Relaxed crystal structures

CaB2Se4 (Cccm), relaxed in r2SCAN+rVV10:
{"group": "Cccm", "cell": {"a": 5.498, "b": 10.247, "c": 10.277}, "sites": [["Ca", "4a", 0, 0, 0.25], ["B", "8l", 0.0005, 0.2549, 0], ["Se", "8k", 0.25, 0.25, 0.1508], ["Se", "8l", 0.7572, 0.0991, 0]]}

CaGa2Se4 (Cccm), relaxed in r2SCAN+rVV10:
{"group": "Cccm", "cell": {"a": 6.252, "b": 10.546, "c": 10.579}, "sites": [["Ca", "4a", 0, 0, 0.25], ["Ga", "8l", 0.0017, 0.2637, 0], ["Se", "8k", 0.25, 0.25, 0.1746], ["Se", "8l", 0.7701, 0.0764, 0]]}

Ga2SiSe4 (I222), relaxed in r2SCAN:
{"group": "I222", "cell": {"a": 7.816, "b": 7.869, "c": 6.118}, "sites": [["Ga", "2a", 0, 0, 0], ["Ga", "2d", 0, 0.5, 0], ["Si", "2b", 0.5, 0, 0], ["Se", "8k", 0.1622, 0.6604, 0.2656]]}

Sr2SiSe4 (P21/m), relaxed in r2SCAN:
{"group": "P2_1/m", "cell": {"a": 6.938, "b": 6.993, "c": 8.531, "beta": 107.97}, "sites": [["Sr", "2e", 0.224, 0.25, 0.553], ["Sr", "2e", 0.2642, 0.25, 0.0672], ["Si", "2e", 0.7767, 0.25, 0.6998], ["Se", "2e", 0.6055, 0.25, 0.4272], ["Se", "2e", 0.586, 0.25, 0.8739], ["Se", "4f", -0.0066, 0.5016, 0.7596]]}
